Relaxed structures: amorphous Zn50Ge22W20Si8 oxide

A learned potential made each cell by melting and quenching, and DFT then relaxed it at 0 K.

A cell of the glass, with its volume free (Ge8O61Si3W7Zn18), relaxed in r2SCAN+rVV10:
97
Lattice="11.0458 0 0 0 11.0458 0 0 0 11.0458" pbc="T T T"
O 6.716 2.741 0.104
W 5.34 3.752 0.11
O 6.184 10.718 0.1
O 4.227 1.929 0.229
O 9.756 8.941 0.182
O 1.658 8.435 0.272
Ge 5.972 7.071 0.371
Zn 2.332 2.12 0.569
O 1.187 0.498 0.749
Ge 4.912 0.479 1.009
W 10.518 1.942 0.971
Si 8.556 8.292 1.037
O 9.564 3.433 1.233
O 1.213 5.816 1.191
Zn 3.343 8.514 1.205
O 3.7 10.369 1.47
O 4.514 4.215 1.72
O 9.015 6.885 1.707
O 9.44 0.804 1.767
O 0.926 2.697 1.94
O 6.107 7.162 2.146
Zn 2.907 5.33 2.161
O 8.068 9.332 2.173
O 5.66 1.112 2.466
Zn 2.005 10.95 2.528
O 3.529 7.137 2.583
O 7.449 4.677 2.948
Zn 0.38 5.899 2.937
Zn 9.382 10.439 2.977
O 3.089 1.537 3.077
Zn 9.084 3.58 3.081
Ge 8.386 6.158 3.208
Si 4.954 7.196 3.332
Zn 5.688 4.291 3.536
O 0.152 10.314 3.505
Si 4.594 1.407 3.691
Zn 1.77 2.912 3.72
O 9.844 5.302 3.746
O 1.93 4.848 3.778
Zn 7.059 9.104 3.834
O 5.159 8.686 4.04
O 2.497 9.653 4.061
O 0.929 7.413 4.232
O 5.265 5.984 4.328
O 7.879 7.399 4.291
O 9.288 2.201 4.365
O 5.035 2.774 4.436
O 7.997 10.705 4.554
O 4.764 0.205 4.755
W 0.52 9.076 4.844
Ge 3.954 9.704 5.036
Zn 1.92 5.979 5.361
O 9.905 8.782 5.413
W 8.513 1.112 5.533
O 1.409 2.327 5.457
O 3.489 6.94 5.809
Zn 8.382 7.564 6.194
O 7.159 1.932 6.295
Zn 5.379 2.707 6.419
O 1.202 9.733 6.353
O 6.445 7.432 6.495
O 5.464 4.608 6.637
W 5.035 6.344 6.583
O 9.704 0.625 6.74
O 9.092 5.775 6.74
O 4.11 9.486 6.72
Ge 2.251 2.435 6.928
O 0.74 6.395 6.905
O 3.864 1.758 7.125
O 2.424 4.147 7.515
Zn 0.313 11.004 7.543
W 10.369 6.128 7.916
Zn 3.98 11.034 7.892
O 1.255 1.557 8.094
O 9.3 7.845 8.113
O 4.496 6.582 8.274
O 6.047 0.47 8.391
O 10.562 4.537 8.689
O 5.979 8.835 8.847
Zn 3.966 8.304 8.993
Zn 0.253 2.853 9.117
O 0.215 9.873 9.077
Ge 2.759 4.507 9.211
O 8.517 10.151 9.181
O 3.309 10.061 9.388
W 6.727 10.282 9.425
Ge 9.893 8.886 9.454
O 4.441 3.986 9.556
O 2.359 6.148 9.667
O 10.833 7.064 9.726
O 1.826 3.434 10.236
O 10.301 1.736 10.258
Zn 1.655 10.244 10.374
Ge 1.187 6.839 10.812
O 4.473 7.688 10.902
O 6.245 5.383 11.013
O 7.379 8.021 10.966

A cell of the glass, with its volume free (Ge8O65Si3W8Zn19), relaxed in r2SCAN+rVV10:
103
Lattice="11.1069 0 0 0 11.1069 0 0 0 11.1069" pbc="T T T"
W 0.448 3.394 0.541
O 2.191 3.649 0.499
O 10.84 1.698 0.557
Zn 8.503 5.054 0.566
O 7.568 0.579 0.665
O 5.301 3.212 0.82
O 10.533 4.857 0.768
O 5.444 7.735 0.808
Zn 9.038 1.754 1.237
O 8.038 3.372 1.361
Zn 10.668 6.803 1.71
Zn 3.496 3.076 1.824
Zn 7.171 7.682 1.823
Zn 10.021 9.9 1.956
O 8.678 6.312 2.135
Zn 4.179 8.04 2.095
O 7.945 9.402 2.239
O 2.95 1.258 2.32
W 6.358 3.365 2.328
O 5.558 10.895 2.346
O 3.118 9.554 2.424
O 0.446 3.15 2.565
O 6.473 5.113 2.634
O 0.005 8.543 2.603
O 9.25 0.415 2.661
Ge 3.916 11.049 2.911
W 7.397 11.067 2.875
O 7.192 1.83 3.135
O 0.545 6.097 3.142
O 2.727 4.184 3.241
Zn 1.374 1.659 3.511
O 5.011 2.95 3.48
O 3.734 6.879 3.491
Zn 1.546 9.301 3.51
Ge 1.065 4.546 3.643
Ge 7.965 5.982 3.797
O 6.844 7.375 3.844
O 0.761 11.021 4.05
Zn 10.968 7.493 4.447
O 7.283 10.581 4.568
O 3.889 10.884 4.682
Zn 3.748 3.705 4.846
O 7.779 4.484 4.768
Zn 7.947 8.681 4.79
O 9.19 6.821 4.892
O 9.907 9.466 4.903
O 10.019 1.579 5.009
O 11.027 4.117 4.985
O 1.77 7.953 5.039
O 2.426 2.198 5.209
W 3.317 6.841 5.207
O 1.963 5.376 5.426
Zn 9.184 3.263 5.524
W 10.566 11.06 5.483
O 4.561 5.298 5.562
Ge 3.506 0.999 5.867
O 4.357 8.081 5.949
O 4.948 2.041 6.157
Zn 6.304 5.001 6.154
Ge 0.529 4.812 6.529
O 7.699 2.515 6.746
O 0.814 10.956 6.722
O 7.792 8.603 6.759
Zn 9.003 6.959 6.887
O 9.255 11.074 6.867
O 11.015 6.425 6.99
O 6.402 0.065 7.289
O 10.332 3.686 7.282
O 7.529 5.537 7.448
Ge 7.863 10.202 7.405
O 3.371 0.345 7.483
W 6.234 1.978 7.517
O 3.238 6.487 7.574
O 1.79 4.167 7.725
Zn 4.171 8.35 7.881
Zn 0.795 7.745 8.148
O 2.309 8.969 8.125
Ge 1.901 10.675 8.119
O 5.666 3.554 8.236
O 10.425 8.927 8.645
Si 10.018 3.25 8.832
W 2.593 5.398 8.82
O 8.777 7.023 8.944
Si 7.961 5.611 9.001
O 9.479 1.78 9.109
O 5.412 7.818 9.155
O 8.049 10.205 9.203
O 6.403 1.531 9.407
O 8.999 4.398 9.397
O 1.327 0.233 9.562
O 1.412 6.436 9.626
O 0.255 3.464 9.769
O 3.859 4.88 9.928
Zn 10.628 0.527 9.961
W 9.369 8.612 10.084
Zn 5.608 4.074 10.153
Ge 6.908 0.093 10.265
O 7.002 5.459 10.32
Si 5.948 8.439 10.511
O 5.609 10.053 10.521
O 7.585 8.289 10.834
O 10.244 7.476 11.093
O 9.911 10.093 11.069

A cell of the glass, with its volume free (Ge8O61Si3W7Zn18), relaxed in r2SCAN+rVV10:
97
Lattice="10.8553 0 0 0 10.8553 0 0 0 10.8553" pbc="T T T"
O 4.621 10.146 0.031
O 5.047 4.679 0.205
O 10.416 5.441 0.35
O 3.682 6.973 0.571
Zn 6.249 9.383 0.649
Zn 9.293 9.549 0.621
Zn 5.195 2.855 0.706
O 1.23 2.154 0.818
O 1.72 9.082 0.784
W 3.266 5.293 0.894
O 9.453 2.643 1.08
W 9.111 6.259 1.216
O 6.143 7.628 1.321
O 6.556 1.891 1.65
O 7.823 5.148 1.845
O 9.376 7.969 1.9
O 3.654 3.446 1.997
O 1.926 5.52 2.098
O 8.807 10.753 2.202
W 2.272 9.327 2.432
Zn 2.18 2.153 2.537
O 6.165 10.198 2.481
O 2.543 0.192 2.564
O 4.554 5.599 2.662
Ge 5.086 7.254 2.659
W 7.284 0.675 2.768
Zn 9.919 3.41 2.785
O 10.064 5.524 3.017
O 3.774 8.408 3.017
Zn 7.203 4.328 3.429
O 0.893 8.957 3.478
O 8.384 2.471 3.613
O 0.744 3.063 3.605
Ge 4.19 3.972 3.702
Zn 9.787 8.794 3.745
Zn 1.367 4.975 3.836
O 6.293 7.198 3.917
O 3.493 2.236 4.121
O 5.758 3.658 4.331
Si 9.504 5.9 4.532
O 7.206 0.595 4.643
O 8.939 7.366 4.684
O 3.064 4.796 4.801
O 8.424 4.774 4.922
Ge 8.225 1.906 5.319
O 4.284 10.605 5.255
Zn 0.638 2.29 5.37
O 0.04 5.635 5.42
O 9.914 9.813 5.46
Ge 3.481 1.291 5.572
Ge 6.377 7.644 5.568
O 1.801 0.812 5.826
O 7.154 9.141 5.85
O 9.791 1.747 6.083
O 4.766 7.925 6.249
Zn 0.823 10.032 6.228
O 2.248 8.67 6.378
Ge 3.852 9.376 6.425
O 6.593 6.202 6.561
Ge 8.723 9.29 6.649
O 7.405 2.593 6.693
O 1.174 3.669 6.689
Zn 3.103 4.088 6.665
Zn 7.717 4.581 6.785
O 4.037 2.329 6.901
Si 0.136 4.9 6.918
O 9.552 4.403 7.469
O 3.723 5.686 7.616
Zn 2.317 7.065 7.595
O 9.044 7.893 7.603
O 8.26 10.64 7.694
Zn 5.779 2.454 7.83
Zn 9.433 2.443 7.93
Ge 5.43 5.869 7.94
O 4.16 10.248 7.94
O 0.791 5.909 7.998
O 0.324 10.055 8.139
O 6.198 4.323 8.251
O 6.157 0.833 8.982
Zn 7.884 7.702 9.004
Si 7.696 0.277 9.128
O 5.954 7.116 9.066
O 2.102 8.191 9.154
O 0.042 2.954 9.355
O 8.733 1.482 9.526
W 4.061 0.309 9.572
Zn 0.625 4.898 9.676
W 0.915 9.384 9.673
O 2.285 0.081 9.778
O 4.185 2.016 10.08
O 10.369 8.401 10.205
O 7.682 9.859 10.234
O 2.382 4.693 10.318
O 8.107 6.705 10.62
O 10.642 0.033 10.796
W 10.584 1.887 10.8
Zn 6.081 6.22 10.826

A cell of the glass, with its volume free (Ge8O61Si3W7Zn18), relaxed in r2SCAN+rVV10:
97
Lattice="10.8833 0 0 0 10.8833 0 0 0 10.8833" pbc="T T T"
Zn 9.891 4.721 0.204
O 10.041 0.931 0.333
O 5.275 5.286 0.291
O 7.373 9.782 0.29
Zn 5.008 7.208 0.393
O 4.564 9.219 0.4
O 2.659 0.109 0.601
O 0.096 6.16 0.819
O 8.035 4.947 0.885
O 3.015 6.919 0.94
Ge 2.401 1.763 1.014
Zn 8.949 9.145 1.149
O 3.938 2.471 1.403
Ge 6.008 9.613 1.388
Zn 4.144 4.355 1.478
O 9.913 3.527 1.827
W 1.598 6.283 1.778
Zn 10.822 0.359 2.014
O 6.099 7.931 2.029
O 6.694 2.924 2.081
O 2.06 4.594 2.247
O 0.877 9.566 2.326
O 1.269 1.753 2.382
O 6.01 10.838 2.649
Zn 5.214 1.721 2.662
W 8.247 3.571 2.678
O 9.127 7.858 2.684
O 9.164 10.512 2.88
Zn 0.601 3.451 3.033
Zn 7.484 6.826 3.051
O 3.455 8.555 3.065
O 4.872 4.958 3.189
O 1.265 7.141 3.305
O 8.006 5.032 3.619
W 1.947 9.226 3.742
O 8.585 2.212 3.84
Zn 7.566 0.4 3.895
Ge 9.473 9.06 3.914
Zn 4.971 7.961 3.98
O 2.511 10.858 4.047
O 4.372 2.478 4.234
O 10.621 3.778 4.702
O 6.581 7.247 4.667
Zn 2.556 1.738 4.786
W 4.155 4.509 4.769
O 0.09 9.291 4.801
O 2.446 3.799 5.018
O 3.578 6.272 5.161
O 8.253 9.315 5.162
O 6.676 0.916 5.496
Zn 9.914 2.26 5.463
O 5.286 9.223 5.54
O 2.498 8.674 5.641
Zn 0.856 4.846 5.68
O 0.918 1.229 6.042
Ge 6.83 8.48 5.991
Zn 5.158 2.003 6.05
O 5.286 4.132 6.054
Si 2.639 7.139 6.268
O 9.148 0.869 6.428
O 1.19 6.464 6.355
Zn 10.644 10.473 6.377
O 3.434 1.029 6.579
Zn 3.919 9.943 6.621
Ge 7.496 0.617 7.073
O 7.045 7.175 7.16
Ge 1.905 1.451 7.546
O 7.166 9.802 7.495
O 3.454 7.198 7.624
O 6.168 1.72 7.775
O 10.671 9.283 7.862
O 1.973 3.175 7.969
O 0.173 1.225 8.485
O 4.424 9.651 8.491
Si 7.141 6.904 8.723
O 2.449 0.419 8.903
O 8.3 0.885 8.904
O 7.185 5.324 9.055
O 0.497 6.762 9.096
O 8.665 7.481 9.129
Zn 2.507 6.724 9.16
W 10.34 8.161 9.191
O 4.166 2.987 9.324
Zn 6.367 9.686 9.329
Ge 5.57 1.967 9.433
Si 2.633 3.529 9.443
W 9.766 1.645 9.617
O 9.692 3.427 9.687
O 6.126 7.701 9.67
O 2.572 5.024 9.947
O 2.292 8.675 9.865
W 3.373 10.065 9.934
O 5.246 0.451 10.191
O 6.79 2.877 10.288
O 1.737 2.668 10.551
Ge 6.773 4.594 10.599
O 10.384 8.996 10.763

A cell of the glass, with its volume free (Ge8O61Si3W7Zn18), relaxed in r2SCAN+rVV10:
97
Lattice="11.0403 0 0 0 11.0403 0 0 0 11.0403" pbc="T T T"
Zn 5.344 1.424 0.169
Si 7.522 3.252 0.215
O 6.352 7.125 0.227
O 3.64 8.099 0.233
Zn 0.713 3.563 0.269
O 8.309 1.797 0.374
O 0.087 1.723 0.644
O 9.008 6.518 0.553
Zn 1.703 7.982 0.736
Ge 9.843 9.539 1.044
O 2.255 4.266 1.052
Si 7.687 7.323 1.076
Zn 4.593 9.511 1.135
O 8.187 8.883 1.262
O 5.778 10.954 1.44
Ge 9.625 1.534 1.465
O 0.147 8.661 1.598
O 4.287 2.235 1.689
O 4.755 5.137 1.68
Zn 4.019 6.855 1.743
O 7.49 3.779 1.76
O 10.658 4.371 1.849
Ge 3.63 3.817 1.921
O 2.873 10.438 1.88
O 9.341 10.925 2.11
Zn 6.47 5.218 2.438
O 2.194 6.942 2.481
Zn 7.363 10.553 2.536
O 7.503 6.795 2.64
O 4.951 8.234 2.732
Zn 5.049 1.066 2.98
O 9.553 2.274 3.054
Zn 7.734 2.991 3.575
W 10.69 4.175 3.592
W 2.462 10.639 3.576
O 0.726 10.955 3.618
O 6.881 1.248 3.748
O 3.522 3.976 3.806
O 3.017 1.279 4.022
Ge 1.838 7.345 4.118
O 7.065 9.354 4.12
O 6.176 4.246 4.206
Zn 8.038 7.668 4.211
Ge 5.329 8.976 4.24
O 0.537 2.746 4.333
O 9.089 4.489 4.303
O 0.736 5.484 4.306
O 2.717 8.948 4.313
Zn 10.247 0.928 4.362
O 4.642 10.598 4.363
O 0.309 8.007 4.674
O 9.495 10.238 5.1
W 4.708 3.991 5.229
Zn 2.111 2.343 5.286
Zn 6.254 0.706 5.43
O 2.744 6.631 5.549
O 5.117 2.399 5.839
O 9.043 7.553 5.79
O 5.249 8.098 5.777
O 9.355 1.834 5.889
W 10.375 8.978 5.94
Zn 1.369 5.23 6.18
O 1.004 10.031 6.218
O 2.848 3.845 6.333
O 5.042 5.404 6.36
Ge 4.183 6.97 6.611
O 2.125 1.453 7.094
O 0.401 3.516 7.12
O 6.31 0.128 7.202
Zn 9.23 6.232 7.207
W 9.76 2.876 7.28
O 8.706 4.308 7.289
O 0.287 6.319 7.378
O 3.542 10.076 7.441
Ge 1.893 10.787 7.511
O 10.072 9.079 7.683
W 2.43 3.14 8.261
O 3.891 7.14 8.272
W 5.153 10.367 8.299
O 9.741 1.882 8.744
O 4.024 2.794 8.736
O 2.21 4.936 8.796
O 5.904 8.894 8.867
Ge 0.841 6.053 9.03
O 9.064 6.617 9.031
O 1.204 10.576 9.067
Zn 10.981 8.993 9.348
O 1.406 2.437 9.55
O 4.784 0.25 9.745
Zn 11.035 0.877 9.894
Zn 4.955 7.428 9.906
O 1.062 7.535 9.908
O 10.85 5.048 10.123
Si 9.255 5.628 10.259
O 8.418 4.263 10.351
O 10.011 10.215 10.493
O 6.137 2.966 10.56

A cell of the glass, with its volume free (Ge8O65Si3W8Zn19), relaxed in r2SCAN+rVV10:
103
Lattice="11.041 0 0 0 11.041 0 0 0 11.041" pbc="T T T"
Ge 8.561 1.194 0.143
Zn 4.853 6.073 0.113
O 1.577 0.441 0.264
Zn 10.979 3.494 0.286
O 6.589 8.584 0.445
O 3.778 1.678 0.521
Zn 5.464 2.454 0.71
Zn 8.566 5.922 0.74
O 2.88 6.503 0.702
O 9.031 7.869 0.75
O 10.032 1.852 0.785
O 10.658 9.864 0.809
O 5.206 4.31 1.009
O 4.03 9.058 1.192
Zn 3.301 10.889 1.192
Zn 0.15 0.594 1.701
W 10.647 8.42 1.943
O 8.145 0.531 2.03
O 0.45 3.985 2.13
O 10.674 6.483 2.054
O 5.314 6.555 2.089
O 7.577 5.125 2.209
O 1.361 8.468 2.25
Si 5.923 5.048 2.253
Zn 3.196 7.59 2.43
Zn 6.329 8.203 2.446
O 5.82 1.807 2.572
O 5.988 10.103 2.841
O 3.258 0.021 3.087
W 6.894 0.662 3.304
W 0.509 5.306 3.304
O 2.076 6.108 3.43
O 9.927 8.965 3.444
O 0.135 0.531 3.581
O 5.561 4.341 3.651
O 4.431 8.329 3.831
Zn 8.297 5.732 3.892
O 7.333 7.453 4.032
Ge 4.396 10.114 4.033
Zn 1.789 0.173 4.371
O 7.883 1.829 4.434
O 10.191 5.88 4.458
Zn 9.792 10.864 4.599
O 0.834 4.002 4.768
O 5.454 0.279 4.872
O 3.393 3.266 4.941
O 7.973 10.259 4.902
Si 4.844 4.008 5.053
Zn 4.996 7.281 5.323
O 3.003 9.953 5.308
Ge 7.803 8.533 5.354
O 8.169 4.604 5.473
Ge 7.592 2.992 5.742
O 4.6 5.443 5.761
O 5.841 3.05 5.906
O 1.887 1.294 5.999
W 1.808 3.058 5.981
O 6.233 8.734 6.219
O 9.05 7.796 6.312
Zn 9.613 5.702 6.374
Zn 6.316 10.746 6.469
O 9.982 0.121 6.578
O 3.615 7.599 6.786
Ge 2.75 9.136 6.833
O 0.005 2.823 7.048
O 8.276 2.187 7.118
Zn 3.31 5.699 7.184
O 1.123 9.223 7.279
O 2.476 3.953 7.351
Zn 10.51 8.354 7.474
O 10.908 6.321 7.743
W 10.17 1.409 7.789
O 6.226 6.42 7.771
O 4.083 9.827 7.849
O 5.96 0.711 8.053
Zn 5.37 8.173 8.108
O 8.819 4.852 8.17
O 6.298 3.847 8.727
Ge 4.496 0.177 8.849
O 0.391 0.67 8.785
Zn 7.13 2.086 8.804
O 3.174 1.288 8.931
W 7.166 5.39 8.852
O 2.754 6.122 8.947
O 7.063 8.94 8.946
O 9.913 9.177 9.235
O 9.041 1.518 9.323
Ge 10.117 5.892 9.267
O 8.652 6.951 9.403
O 4.562 7.755 9.994
O 2.064 8.93 9.973
Zn 0.54 10.187 10.018
W 2.157 7.163 10.226
W 8.346 8.828 10.168
O 1.491 3.249 10.277
O 0.387 6.79 10.312
O 4.998 10.471 10.353
Ge 2.408 1.83 10.468
O 9.747 4.815 10.644
O 6.78 5.821 10.569
O 8.3 10.527 10.785
O 7.088 2.061 10.853
Si 5.072 8.968 11.002
